Relaxed point defects in Ag2Al2TeS3 (C2)

Each is one defect in a periodic cell, named by the atoms that it adds and removes. Nearby atoms may have rearranged, and its site needn't be the most stable one. Unless it was free, the lattice is the bulk crystal's, which may come from another functional.

One interstitial Ag atom (Ag13Al12S18Te6, charge +1), loosely relaxed in r2SCAN:
49
Lattice="-3.259 8.6919 -5.3381 -3.259 -8.6919 -5.3381 -12.0361 0 0.0539" pbc="T T T"
Ag -8.583 0.027 -10.026
S -16.332 -1.293 -9.06
S -10.34 1.634 -9.007
Al -6.042 -2.656 -8.633
Al -5.984 3.07 -8.611
Al -12 0.209 -8.483
S -7.886 -1.462 -8.05
S -13.887 1.381 -8.052
S -7.907 4.175 -8.088
Al -15.745 0.23 -7.491
Al -9.776 3.086 -7.38
Al -9.704 -2.609 -7.346
S -5.483 -4.171 -7.034
S -5.43 1.583 -7.003
S -11.433 -1.251 -6.85
S -11.416 4.543 -6.841
Ag -13.296 2.933 -6.11
Ag -7.185 -5.935 -5.997
Ag -13.165 -2.997 -5.982
Ag -7.176 -0.127 -5.989
Ag -7.525 5.046 -5.743
Te -15.281 -6.971 -5.358
Te -3.309 4.657 -5.411
Te -9.129 -4.043 -5.273
Te -15.142 -1.11 -5.34
Te -9.164 1.704 -5.263
Te -9.074 7.513 -5.322
Ag -5.468 -2.529 -5.159
Ag -5.339 2.896 -4.786
Ag -11.25 -5.682 -4.615
Ag -11.29 0.064 -4.592
Ag -11.206 5.869 -4.622
S -13.047 1.784 -3.791
S -13.115 -4.147 -3.693
S -7.045 -1.233 -3.61
S -7.012 4.421 -3.456
Al -2.683 0.398 -3.296
Al -8.752 -2.681 -3.124
Al -8.777 3.063 -3.072
S -10.627 -1.497 -2.673
S -4.616 1.472 -2.737
S -10.606 4.32 -2.65
Ag -4.359 -1.989 -2.634
Al -12.514 -2.615 -2.128
Al -12.48 3.191 -2.106
Al -6.442 0.314 -2.036
S -2.136 -1.121 -1.696
S -8.205 1.59 -1.452
Ag -10.009 -0.091 -0.649

One interstitial Al atom (Ag12Al13S18Te6, charge +3), loosely relaxed in r2SCAN:
49
Lattice="-3.259 8.6919 -5.3381 -3.259 -8.6919 -5.3381 -12.0361 0 0.0539" pbc="T T T"
Ag -8.556 0.314 -9.354
S -16.35 -1.332 -9.07
S -10.463 1.86 -9.116
Al -6.034 -2.697 -8.587
Al -12.008 0.299 -8.547
Al -6.02 2.887 -8.53
S -7.875 -1.567 -7.951
S -13.926 1.389 -7.925
S -7.798 4.252 -7.941
Al -15.81 0.214 -7.571
Al -9.774 -2.647 -7.378
Al -9.908 3.207 -7.406
S -5.453 -4.117 -6.903
S -11.324 -1.082 -6.898
S -5.431 1.515 -6.881
S -11.49 4.653 -6.826
Ag -13.007 -2.824 -6.308
Ag -7.392 -5.622 -6.125
Ag -13.227 2.94 -6.027
Ag -7.254 -0.134 -5.948
Ag -7.411 5.56 -5.771
Te -3.303 -7.073 -5.359
Te -9.201 1.775 -5.387
Te -3.3 4.591 -5.361
Te -15.008 -1.053 -5.331
Te -9.205 7.558 -5.306
Te -9.49 -4.056 -5.235
Ag -5.306 -2.476 -5.009
Ag -11.03 -6.293 -4.803
Ag -5.356 2.891 -4.673
Ag -11.291 0.145 -4.582
Ag -11.204 5.809 -4.528
S -13.362 -4.055 -3.671
S -7.056 -1.329 -3.695
S -13.074 1.765 -3.678
S -7.065 4.477 -3.569
Al -3.178 -2.757 -3.358
Al -8.838 -2.659 -3.174
Al -2.744 0.453 -3.214
Al -8.799 3.096 -3.194
S -10.686 -1.435 -2.671
S -4.665 1.447 -2.682
S -10.637 4.264 -2.597
Al -6.472 0.206 -2.12
Al -12.438 -2.644 -2.029
Al -12.516 3.177 -2.004
S -2.326 -1.334 -1.773
S -8.272 1.488 -1.693
Ag -10.005 -0.087 -0.616

One interstitial Al atom (Ag12Al13S18Te6, charge +2, atomic moments summing to 0.5 μB), relaxed in r2SCAN:
49
Lattice="-3.259 8.6919 -5.3381 -3.259 -8.6919 -5.3381 -12.0361 0 0.0539" pbc="T T T"
Ag -8.556 0.249 -9.545
S -16.321 -1.295 -9.077
S -10.431 1.829 -9.14
Al -6.002 -2.663 -8.586
Al -12.015 0.308 -8.593
Al -6.007 2.858 -8.484
S -7.871 -1.537 -8.003
S -13.888 1.49 -8.048
S -13.865 -4.388 -7.92
S -7.766 4.013 -7.629
Al -15.683 0.221 -7.547
Al -9.764 -2.636 -7.448
Al -9.894 3.12 -7.375
S -11.37 -1.14 -6.983
S -5.427 -4.041 -6.871
S -5.348 1.481 -6.877
S -11.475 4.613 -6.86
Ag -7.328 -5.618 -6.136
Ag -12.918 -2.997 -6.066
Ag -7.232 -0.06 -6.008
Ag -13.236 2.908 -6.026
Ag -7.346 5.683 -5.726
Te -3.274 -7.021 -5.361
Te -14.835 -0.968 -5.408
Te -3.287 4.603 -5.352
Te -9.429 -4.007 -5.285
Te -9.343 1.655 -5.319
Te -9.267 7.547 -5.334
Ag -5.233 -2.295 -5.015
Ag -11.022 -6.154 -4.893
Ag -5.302 2.851 -4.671
Ag -11.437 0.016 -4.578
Ag -11.249 5.757 -4.556
S -7.128 -1.28 -3.739
S -13.498 -3.995 -3.616
S -13.088 1.811 -3.646
S -7.049 4.432 -3.591
Al -3.48 -2.775 -3.212
Al -8.839 -2.661 -3.175
Al -2.738 0.427 -3.246
Al -8.818 3.078 -3.22
S -10.72 -1.49 -2.663
S -4.659 1.423 -2.668
Al -6.494 0.202 -2.154
Al -12.521 -2.634 -2.008
Al -12.507 3.237 -1.995
S -2.308 -1.268 -1.71
S -8.288 1.488 -1.699
Ag -10.036 -0.108 -0.647

S in place of one Ag atom (Ag11Al12S19Te6, charge +1), loosely relaxed in r2SCAN:
48
Lattice="-3.259 8.6919 -5.3381 -3.259 -8.6919 -5.3381 -12.0361 0 0.0539" pbc="T T T"
Ag -8.557 -0.082 -10.074
S -16.411 -1.221 -9.076
S -10.329 1.577 -9.033
Al -6.008 3.194 -8.684
Al -6.091 -2.627 -8.635
Al -12.071 0.222 -8.489
S -7.914 -1.459 -8.077
S -13.94 1.385 -7.977
Al -9.71 -2.619 -7.479
Al -15.882 0.295 -7.471
Al -9.673 3.089 -7.533
S -5.441 -4.143 -7.059
S -5.506 1.743 -7.065
S -11.464 -1.281 -6.905
S -11.348 4.482 -6.875
Ag -13.389 -2.815 -6.106
Ag -7.093 -5.83 -5.971
Ag -13.231 2.868 -6.028
Ag -7.166 5.747 -6.005
Te -3.318 -6.938 -5.415
Te -9.16 -4.055 -5.35
Te -3.432 -1.13 -5.384
Te -15.278 4.614 -5.36
Te -9.216 7.503 -5.289
Te -9.215 1.604 -5.174
S -7.201 0.14 -5.149
Ag -5.373 -3.005 -4.711
Ag -5.295 2.883 -4.722
Ag -11.367 -0.127 -4.62
Ag -11.356 5.88 -4.61
Ag -11.269 -5.682 -4.514
S -13.129 -4.057 -3.827
S -13.089 1.601 -3.769
S -7.066 4.528 -3.698
S -7.179 -1.147 -3.501
Al -2.789 0.238 -3.276
Al -8.883 -2.799 -3.151
Al -8.728 3.181 -3.059
S -4.628 -4.357 -2.694
S -4.593 1.474 -2.651
S -10.666 4.278 -2.727
S -10.647 -1.53 -2.609
Al -12.54 3.122 -2.158
Al -12.552 -2.675 -2.125
Al -6.418 0.405 -1.911
S -2.202 -1.263 -1.684
S -8.197 1.697 -1.45
Ag -10.032 0.009 -0.654

S in place of one Al atom (Ag12Al11S19Te6, charge +1), loosely relaxed in r2SCAN:
48
Lattice="-3.259 8.6919 -5.3381 -3.259 -8.6919 -5.3381 -12.0361 0 0.0539" pbc="T T T"
Ag -8.461 0.139 -9.937
S -10.352 1.679 -9.067
S -16.371 -1.308 -9.004
Al -6.054 -2.704 -8.588
Al -12.051 0.277 -8.531
S -7.902 -1.524 -8.042
S -13.937 1.395 -7.928
Al -9.776 -2.658 -7.482
Al -9.779 3.188 -7.458
Al -15.765 0.156 -7.349
S -5.476 -4.162 -6.935
S -11.408 -1.188 -6.92
S -5.484 1.388 -6.862
S -11.551 4.493 -6.898
Ag -13.214 -2.816 -6.199
Ag -7.31 5.749 -6.052
Ag -7.279 -5.808 -6.005
Ag -7.159 -0.255 -5.954
Ag -13.239 2.779 -5.863
Te -9.156 1.737 -5.389
Te -3.296 4.551 -5.372
Te -9.308 -4.025 -5.311
Te -9.302 7.535 -5.285
Te -15.211 -1.204 -5.204
Te -15.111 -6.842 -5.135
Ag -5.463 -2.696 -4.821
Ag -5.35 2.739 -4.737
Ag -11.37 5.77 -4.683
Ag -11.241 -5.834 -4.589
Ag -11.249 0.095 -4.636
S -13.079 -4.028 -3.844
S -7.075 4.536 -3.747
S -7.187 -1.23 -3.616
S -13.062 1.617 -3.533
S -2.627 -5.236 -3.218
Al -8.769 3.126 -3.238
Al -8.849 -2.674 -3.143
Al -2.777 0.247 -3.135
S -4.842 -4.133 -2.782
S -4.658 1.411 -2.651
S -10.643 4.297 -2.692
S -10.707 -1.459 -2.628
Al -6.518 0.266 -2.054
Al -12.543 -2.6 -1.989
Al -12.497 3.208 -2.026
S -8.227 1.673 -1.566
S -2.194 -1.21 -1.482
Ag -9.878 -0.109 -0.604

Te in place of one Ag atom (Ag11Al12S18Te7, charge +3), relaxed in r2SCAN:
48
Lattice="-3.259 8.6919 -5.3381 -3.259 -8.6919 -5.3381 -12.0361 0 0.0539" pbc="T T T"
Ag -8.514 -0.053 -10.012
S -16.407 -1.271 -9.117
S -10.292 1.603 -8.999
Al -6.087 -2.65 -8.587
Al -12.035 0.252 -8.471
S -7.922 -1.462 -7.995
S -13.904 1.434 -7.978
S -7.926 4.396 -7.961
Al -15.736 0.224 -7.569
Al -9.735 3.144 -7.479
Al -9.769 -2.653 -7.397
S -5.375 1.818 -7.22
S -5.468 -4.204 -7.077
S -11.491 -1.255 -6.859
S -11.448 4.486 -6.839
Ag -13.419 -2.792 -6.118
Ag -13.34 2.965 -5.985
Ag -7.145 -5.811 -5.885
Ag -7.139 5.754 -5.91
Te -6.721 0.227 -5.568
Te -15.342 -6.94 -5.382
Te -3.589 -1.135 -5.386
Te -3.413 4.601 -5.368
Te -9.211 -4.061 -5.279
Te -9.223 1.686 -5.229
Te -9.189 7.503 -5.242
Ag -5.214 2.573 -4.8
Ag -5.523 -3.19 -4.739
Ag -11.306 -0.134 -4.575
Ag -11.302 5.843 -4.644
Ag -11.341 -5.701 -4.548
S -13.16 -4.004 -3.853
S -13.089 1.587 -3.818
S -6.979 4.494 -3.67
Al -2.87 -5.35 -3.471
S -7.09 -1.28 -3.461
Al -2.793 0.255 -3.268
Al -8.882 -2.737 -3.101
Al -8.708 3.195 -3.056
S -10.657 4.287 -2.722
S -4.608 1.492 -2.597
S -10.681 -1.522 -2.538
Al -12.525 3.103 -2.202
Al -12.61 -2.636 -2.135
Al -6.453 0.326 -1.901
S -2.241 -1.223 -1.647
S -8.188 1.685 -1.469
Ag -9.985 0.046 -0.66

Te in place of one Ag atom (Ag11Al12S18Te7, charge +1), relaxed in r2SCAN:
48
Lattice="-3.259 8.6919 -5.3381 -3.259 -8.6919 -5.3381 -12.0361 0 0.0539" pbc="T T T"
Ag -8.62 -0.23 -10.095
S -16.452 -1.279 -9.194
S -10.265 1.563 -8.978
Al -6.16 -2.661 -8.713
Al -12.008 0.219 -8.474
S -7.959 -1.504 -8.051
S -13.875 1.388 -8.001
S -7.89 4.338 -7.997
Al -15.765 0.222 -7.667
Al -9.712 3.116 -7.466
Al -9.767 -2.627 -7.392
S -5.199 1.893 -7.276
S -5.451 -4.144 -7.142
S -11.42 4.473 -6.879
S -11.498 -1.25 -6.822
Ag -13.475 -2.734 -6.132
Ag -13.325 2.968 -6.034
Ag -7.193 5.825 -6.001
Ag -7.03 -5.66 -5.762
Te -3.44 -6.992 -5.47
Te -6.52 0.506 -5.489
Te -3.636 -1.061 -5.415
Te -3.462 4.503 -5.411
Te -9.206 -4.044 -5.277
Te -9.191 1.704 -5.249
Te -9.274 7.449 -5.195
Ag -5.472 -3.21 -4.759
Ag -11.387 5.759 -4.622
Ag -11.302 -5.724 -4.548
Ag -11.253 -0.097 -4.549
Ag -5.379 2.863 -4.136
S -13.161 -4.044 -3.937
S -13.092 1.578 -3.84
S -7.15 4.602 -3.663
Al -2.837 -5.442 -3.509
S -7.045 -1.258 -3.468
Al -2.786 0.253 -3.266
Al -8.794 -2.694 -3.118
Al -8.763 3.165 -3.082
S -10.696 4.262 -2.677
S -10.655 -1.565 -2.559
S -4.481 1.376 -2.297
Al -12.557 -2.747 -2.166
Al -12.575 3.091 -2.222
Al -6.428 0.28 -1.886
S -2.186 -1.312 -1.756
S -8.17 1.679 -1.484
Ag -10.046 0.118 -0.713

Te in place of one Ag atom (Ag11Al12S18Te7, charge +2, atomic moments summing to 0.7 μB), loosely relaxed in r2SCAN:
48
Lattice="-3.259 8.6919 -5.3381 -3.259 -8.6919 -5.3381 -12.0361 0 0.0539" pbc="T T T"
Ag -8.566 -0.179 -10.07
S -16.421 -1.254 -9.163
S -10.276 1.577 -8.991
Al -6.111 -2.636 -8.664
Al -12.021 0.236 -8.465
S -7.928 -1.466 -8.016
S -13.883 1.419 -7.993
S -7.902 4.354 -7.986
Al -15.747 0.236 -7.619
Al -9.722 3.128 -7.476
Al -9.758 -2.622 -7.381
S -5.271 1.862 -7.218
S -5.477 -4.18 -7.13
S -11.428 4.478 -6.859
S -11.491 -1.246 -6.828
Ag -13.439 -2.769 -6.127
Ag -13.33 2.974 -6.019
Ag -7.176 5.808 -5.989
Ag -7.084 -5.758 -5.83
Te -3.396 -6.971 -5.456
Te -6.588 0.384 -5.511
Te -3.618 -1.111 -5.413
Te -3.427 4.566 -5.391
Te -9.2 -4.06 -5.285
Te -9.197 1.704 -5.246
Te -9.239 7.468 -5.205
Ag -5.473 -3.253 -4.768
Ag -11.318 -5.707 -4.553
Ag -11.268 -0.097 -4.553
Ag -11.356 5.793 -4.624
Ag -5.355 2.842 -4.317
S -13.161 -4.036 -3.898
S -13.098 1.581 -3.843
S -7.109 4.59 -3.67
Al -2.844 -5.422 -3.48
S -7.061 -1.289 -3.462
Al -2.783 0.235 -3.289
Al -8.828 -2.721 -3.115
Al -8.751 3.177 -3.07
S -10.69 4.266 -2.694
S -10.659 -1.547 -2.56
S -4.549 1.395 -2.447
Al -12.567 -2.701 -2.159
Al -12.565 3.09 -2.218
Al -6.462 0.272 -1.888
S -2.205 -1.279 -1.718
S -8.176 1.683 -1.48
Ag -10.032 0.099 -0.703

Te in place of one Al atom (Ag12Al11S18Te7, charge +1), loosely relaxed in r2SCAN:
48
Lattice="-3.259 8.6919 -5.3381 -3.259 -8.6919 -5.3381 -12.0361 0 0.0539" pbc="T T T"
Ag -8.554 0.084 -10.004
S -10.385 1.672 -9.05
S -16.363 -1.312 -9.04
Al -6.054 -2.694 -8.617
Al -12.046 0.237 -8.527
Te -5.999 3.395 -8.195
S -7.907 -1.51 -8.09
S -13.934 1.354 -7.938
Al -9.754 -2.661 -7.476
Al -15.706 0.066 -7.365
Al -9.929 3.189 -7.427
S -5.481 -4.167 -6.987
S -11.388 -1.202 -6.908
S -11.666 4.508 -6.876
S -5.442 1.267 -6.743
Ag -13.149 -2.866 -6.164
Ag -7.281 5.773 -6.079
Ag -7.24 -5.837 -6.004
Ag -7.303 -0.328 -5.958
Ag -13.335 2.73 -5.867
Te -9.166 1.767 -5.396
Te -15.331 4.607 -5.358
Te -9.222 -4.002 -5.313
Te -9.291 7.53 -5.299
Te -15.215 -6.881 -5.166
Te -15.198 -1.265 -5.214
Ag -5.499 -2.69 -4.905
Ag -5.318 2.826 -4.682
Ag -11.342 5.763 -4.674
Ag -11.157 -5.84 -4.581
Ag -11.229 0.092 -4.646
S -12.847 -3.968 -3.842
S -7.085 4.557 -3.76
S -7.156 -1.214 -3.607
S -13.057 1.606 -3.567
Al -2.768 0.23 -3.177
Al -8.77 3.141 -3.237
Al -8.842 -2.633 -3.136
S -5.046 -4.094 -2.785
S -4.628 1.408 -2.657
S -10.643 4.297 -2.685
S -10.626 -1.348 -2.593
Al -12.447 -2.55 -2.075
Al -6.5 0.288 -2.052
Al -12.501 3.198 -2.055
S -2.183 -1.247 -1.551
S -8.181 1.719 -1.567
Ag -9.886 0.046 -0.571

Te in place of one Al atom (Ag12Al11S18Te7, charge +2, atomic moments summing to 0.7 μB), relaxed in r2SCAN:
48
Lattice="-3.259 8.6919 -5.3381 -3.259 -8.6919 -5.3381 -12.0361 0 0.0539" pbc="T T T"
Ag -8.55 0.066 -10.011
S -10.373 1.654 -9.057
S -16.378 -1.303 -9.041
Al -6.064 -2.697 -8.601
Al -12.047 0.23 -8.536
Te -6.031 3.35 -8.225
S -7.911 -1.499 -8.069
S -13.923 1.382 -7.974
Al -9.776 -2.639 -7.495
Al -15.686 0.097 -7.409
Al -9.934 3.172 -7.433
S -5.488 -4.166 -6.958
S -11.434 -1.219 -6.905
S -11.657 4.5 -6.872
S -5.416 1.294 -6.714
Ag -13.188 -2.896 -6.111
Ag -7.271 5.765 -6.093
Ag -7.254 -5.835 -5.994
Ag -7.309 -0.313 -5.933
Ag -13.322 2.717 -5.878
Te -9.162 1.771 -5.391
Te -9.233 -3.996 -5.326
Te -15.308 4.595 -5.344
Te -9.293 7.512 -5.302
Te -15.197 -6.912 -5.188
Te -15.222 -1.222 -5.226
Ag -5.492 -2.677 -4.889
Ag -11.244 0.098 -4.681
Ag -11.365 5.78 -4.667
Ag -11.175 -5.801 -4.63
Ag -5.312 2.854 -4.647
S -12.848 -3.995 -3.814
S -7.085 4.567 -3.77
S -7.135 -1.235 -3.603
S -13.049 1.609 -3.569
Al -2.758 0.247 -3.159
Al -8.769 3.155 -3.231
Al -8.847 -2.639 -3.117
S -5.035 -4.105 -2.798
S -4.623 1.414 -2.65
S -10.648 4.313 -2.683
S -10.629 -1.342 -2.619
Al -12.504 3.204 -2.057
Al -12.431 -2.552 -2.049
Al -6.48 0.281 -2.043
S -2.178 -1.257 -1.551
S -8.172 1.711 -1.569
Ag -9.848 0.003 -0.585

Ag in place of one S atom (Ag13Al12S17Te6, charge +1), relaxed in r2SCAN:
48
Lattice="-3.259 8.6919 -5.3381 -3.259 -8.6919 -5.3381 -12.0361 0 0.0539" pbc="T T T"
Ag -8.592 0.105 -10.011
S -16.417 -1.229 -9.054
S -10.376 1.678 -9.029
Al -6.04 -2.687 -8.632
Al -5.987 3.165 -8.63
Al -12.089 0.298 -8.471
S -7.907 -1.485 -8.079
S -13.997 1.453 -8.018
Al -15.932 0.374 -7.493
Al -9.687 3.151 -7.456
Al -9.802 -2.564 -7.383
S -5.442 -4.184 -7.032
S -11.464 -1.134 -6.811
S -11.442 4.436 -6.816
Ag -5.958 1.599 -6.601
Ag -7.269 5.858 -6.152
Ag -13.314 -2.835 -6.118
Ag -7.219 -5.819 -6.03
Ag -13.267 2.791 -5.98
Ag -7.387 -0.785 -5.795
Te -3.343 -1.081 -5.429
Te -8.799 1.747 -5.407
Te -15.318 4.586 -5.378
Te -15.254 -6.961 -5.336
Te -9.237 -4.041 -5.309
Te -9.257 7.553 -5.237
Ag -5.306 -2.915 -4.781
Ag -11.35 -5.707 -4.622
Ag -11.01 0.148 -4.612
Ag -11.355 5.856 -4.628
Ag -5.266 3.201 -4.172
S -13.151 -4.051 -3.786
S -13.013 1.596 -3.734
S -7.182 4.727 -3.701
S -7.029 -1.393 -3.464
Al -2.725 0.232 -3.279
Al -8.726 3.163 -3.184
Al -8.793 -2.766 -3.079
S -4.613 -4.344 -2.753
S -4.611 1.366 -2.661
S -10.639 4.276 -2.719
S -10.627 -1.521 -2.643
Al -12.539 -2.628 -2.127
Al -12.493 3.122 -2.132
Al -6.483 0.265 -2
S -2.164 -1.208 -1.625
S -8.175 1.686 -1.565
Ag -9.958 -0.033 -0.695

Ag in place of one S atom (Ag13Al12S17Te6, charge +3), loosely relaxed in r2SCAN:
48
Lattice="-3.259 8.6919 -5.3381 -3.259 -8.6919 -5.3381 -12.0361 0 0.0539" pbc="T T T"
Ag -8.573 -0.016 -9.758
S -16.496 -1.407 -9.19
S -10.318 1.726 -9.106
Al -6.129 -2.821 -8.598
Al -11.91 0.269 -8.515
Ag -14.624 3.67 -8.073
S -13.954 -4.433 -7.865
S -7.93 -1.609 -7.93
S -13.887 1.214 -7.871
S -7.918 4.418 -7.77
Al -15.115 -0.642 -7.652
Al -9.78 3.121 -7.42
Al -9.868 -2.656 -7.325
S -5.5 -4.273 -6.981
S -11.473 -1.152 -6.806
S -11.526 4.448 -6.838
Ag -13.627 -2.421 -6.249
Ag -7.43 -5.698 -6.026
Ag -7.145 6.055 -5.972
Ag -7.595 -0.467 -5.767
Ag -13.311 3.145 -5.657
Te -3.631 4.539 -5.437
Te -3.759 -0.999 -5.285
Te -9.095 1.749 -5.349
Te -3.278 -6.944 -5.202
Te -9.497 -4.112 -5.187
Te -9.354 7.501 -5.218
Ag -10.814 -6.59 -4.921
Ag -5.279 -3.268 -4.648
Ag -11.318 5.666 -4.557
Ag -11.082 0.019 -4.514
S -13.207 -3.698 -3.889
Ag -5.426 3.132 -3.861
Al -3.081 -4.809 -3.843
S -13.025 1.593 -3.724
S -7.267 4.726 -3.687
S -7.033 -1.531 -3.613
Al -2.747 0.311 -3.225
Al -8.832 3.182 -3.218
Al -8.864 -2.719 -3.069
S -10.638 -1.447 -2.486
S -4.654 1.292 -2.544
Al -12.619 -2.442 -2.058
Al -6.512 0.078 -2.119
Al -12.533 3.029 -2.046
S -8.241 1.49 -1.83
S -2.165 -1.013 -1.507
Ag -9.961 0.139 -0.574

Ag in place of one S atom (Ag13Al12S17Te6, charge -1), loosely relaxed in r2SCAN:
48
Lattice="-3.259 8.6919 -5.3381 -3.259 -8.6919 -5.3381 -12.0361 0 0.0539" pbc="T T T"
Ag -8.473 0.186 -9.994
S -16.346 -1.283 -9.067
S -10.466 1.559 -9.016
Al -6.049 -2.61 -8.557
Al -12.077 0.065 -8.583
Al -5.715 3.459 -8.217
S -7.896 -1.412 -7.995
S -13.914 1.23 -7.954
Al -10.049 3.472 -7.776
Al -9.743 -2.608 -7.434
Al -15.752 0.057 -7.338
S -5.474 -4.131 -7.008
S -5.315 1.561 -6.954
S -11.483 -1.285 -6.862
S -11.841 4.59 -6.885
Ag -6.162 5.025 -6.102
Ag -7.272 -6.015 -5.975
Ag -7.312 0.173 -6
Ag -13.329 -2.867 -5.922
Ag -13.425 2.717 -5.94
Te -9.274 2.06 -5.526
Te -3.302 4.707 -5.353
Te -9.071 7.359 -5.429
Te -9.243 -3.984 -5.293
Te -3.481 -1.358 -5.209
Te -3.235 -6.638 -5.124
Ag -11.17 0.204 -4.729
Ag -5.307 2.722 -4.656
Ag -11.246 5.825 -4.678
Ag -11.145 -6.001 -4.64
Ag -6.421 -3.67 -4.594
S -12.711 -4.098 -3.715
S -7.184 -1.136 -3.749
S -7.075 4.582 -3.661
S -13.101 1.651 -3.639
Al -2.764 0.207 -3.242
Al -8.798 3.18 -3.236
Al -8.875 -2.519 -3.135
Ag -4.622 -3.968 -2.719
S -4.641 1.377 -2.663
S -10.656 -1.236 -2.628
S -10.658 4.334 -2.632
Al -12.437 -2.517 -2.121
Al -6.515 0.21 -2.07
Al -12.512 3.175 -2.025
S -2.104 -1.141 -1.561
S -8.205 1.662 -1.618
Ag -10.128 0.194 -0.533

Ag in place of one S atom (Ag13Al12S17Te6, charge -3), loosely relaxed in r2SCAN:
48
Lattice="-3.259 8.6919 -5.3381 -3.259 -8.6919 -5.3381 -12.0361 0 0.0539" pbc="T T T"
Ag -8.436 -0.223 -10.135
S -10.491 1.247 -9.533
S -16.426 -1.208 -9.089
Ag -8.302 2.145 -8.682
Al -5.991 -2.703 -8.595
Al -12.028 0.029 -8.633
S -7.886 -1.589 -7.993
S -13.866 1.243 -7.978
Al -6.357 3.477 -7.847
Al -9.164 4.204 -7.557
Al -9.759 -2.743 -7.392
Al -15.781 0.176 -7.403
S -5.389 -4.227 -7.102
S -11.478 4.634 -6.959
S -11.483 -1.357 -6.886
S -5.285 1.631 -6.776
Ag -7.277 5.626 -6.629
Ag -7.422 0.319 -6.356
Ag -13.232 2.929 -6.149
Ag -13.305 -3.037 -5.96
Te -9.345 2.075 -5.49
Te -15.154 -7.005 -5.391
Te -3.37 -1.317 -5.36
Te -15.306 4.65 -5.357
Te -9.38 7.322 -5.397
Te -9.182 -4.145 -5.295
Ag -6.488 -4.721 -4.823
Ag -11.188 0.138 -4.751
Ag -11.486 5.701 -4.594
Ag -11.333 -5.736 -4.458
Ag -5.303 2.932 -4.488
S -13.164 1.589 -3.858
Ag -5.348 -2.485 -3.753
S -7.409 -0.896 -3.799
S -7.134 4.569 -3.698
S -13.26 -4.259 -3.644
Al -2.848 0.23 -3.318
Al -8.796 -2.598 -3.223
Al -8.773 3.095 -3.189
S -10.755 -1.519 -2.804
S -10.685 4.215 -2.658
S -4.634 1.38 -2.595
Al -12.58 -2.7 -2.19
Al -12.544 2.982 -2.156
Al -6.524 0.261 -2.071
S -2.195 -1.26 -1.725
S -8.162 1.72 -1.475
Ag -9.983 -0.054 -0.894

Ag in place of one S atom (Ag13Al12S17Te6, charge +2, atomic moments summing to 0.5 μB), loosely relaxed in r2SCAN:
48
Lattice="-3.259 8.6919 -5.3381 -3.259 -8.6919 -5.3381 -12.0361 0 0.0539" pbc="T T T"
Ag -8.575 -0.133 -9.773
S -16.472 -1.41 -9.165
S -10.283 1.673 -9.08
Al -6.091 -2.8 -8.595
Al -11.918 0.255 -8.492
Ag -14.734 3.656 -8.043
S -13.906 1.181 -7.887
S -7.845 -1.576 -7.838
S -7.985 4.492 -7.849
Al -14.941 -0.852 -7.59
Al -9.765 3.103 -7.419
Al -9.79 -2.639 -7.276
S -5.45 -4.255 -6.978
S -11.379 -1.123 -6.773
S -11.558 4.369 -6.828
Ag -13.485 -2.559 -6.327
Ag -7.342 -5.589 -5.881
Ag -6.922 -0.167 -5.868
Ag -7.181 5.981 -5.879
Ag -13.355 2.931 -5.725
Te -4.159 -0.513 -5.4
Te -8.941 1.699 -5.4
Te -3.613 4.542 -5.444
Te -3.318 -6.945 -5.207
Te -9.373 7.469 -5.183
Te -9.524 -4.116 -5.139
Ag -10.934 -6.582 -4.875
Ag -5.183 -3.034 -4.716
Ag -11.384 5.615 -4.608
Ag -11.023 0.094 -4.497
Ag -5.441 2.951 -4.137
Al -3.14 -4.778 -3.907
S -13.263 -3.663 -3.928
S -13.111 1.512 -3.703
S -7.147 -1.482 -3.571
S -7.185 4.691 -3.622
Al -8.784 3.145 -3.253
Al -2.937 0.332 -3.217
Al -8.903 -2.733 -3.012
S -10.696 4.154 -2.63
S -10.696 -1.451 -2.47
S -4.728 1.396 -2.371
Al -12.682 -2.434 -2.072
Al -6.549 0.072 -2.062
Al -12.543 2.985 -2.086
S -8.276 1.494 -1.791
S -2.281 -1.051 -1.548
Ag -9.974 0.129 -0.529

Ag in place of one S atom (Ag13Al12S17Te6, charge -2, atomic moments summing to 0.4 μB), loosely relaxed in r2SCAN:
48
Lattice="-3.259 8.6919 -5.3381 -3.259 -8.6919 -5.3381 -12.0361 0 0.0539" pbc="T T T"
Ag -8.51 0.214 -9.988
S -16.33 -1.28 -9.069
S -10.469 1.598 -8.947
Al -6.037 -2.61 -8.57
Al -12.067 0.084 -8.576
Al -5.735 3.525 -8.314
S -7.895 -1.412 -7.997
S -13.914 1.233 -7.955
Al -10.043 3.536 -7.68
Al -9.75 -2.606 -7.418
Al -15.764 0.083 -7.349
S -5.461 -4.124 -7.023
S -5.314 1.606 -7.022
S -11.498 -1.284 -6.861
S -11.912 4.6 -6.869
Ag -6.162 5.014 -6.1
Ag -7.274 0.201 -6.012
Ag -7.228 -6.035 -5.95
Ag -13.351 -2.863 -5.901
Ag -13.434 2.694 -5.932
Te -9.292 2.005 -5.47
Te -9.054 7.368 -5.425
Te -9.23 -3.999 -5.305
Te -3.312 4.699 -5.344
Te -3.21 -6.696 -5.194
Te -3.501 -1.336 -5.222
Ag -11.19 0.184 -4.719
Ag -5.333 2.7 -4.681
Ag -11.229 5.825 -4.695
Ag -11.138 -6.018 -4.646
Ag -6.408 -3.688 -4.581
S -7.181 -1.136 -3.751
S -12.651 -4.09 -3.729
S -13.109 1.641 -3.645
S -7.083 4.586 -3.637
Al -2.772 0.206 -3.237
Al -8.796 3.175 -3.22
Al -8.871 -2.532 -3.145
Ag -4.631 -4.01 -2.697
S -4.641 1.393 -2.661
S -10.66 -1.257 -2.633
S -10.657 4.339 -2.631
Al -12.449 -2.529 -2.114
Al -6.509 0.209 -2.077
Al -12.514 3.169 -2.041
S -2.108 -1.137 -1.559
S -8.196 1.653 -1.613
Ag -10.101 0.167 -0.553
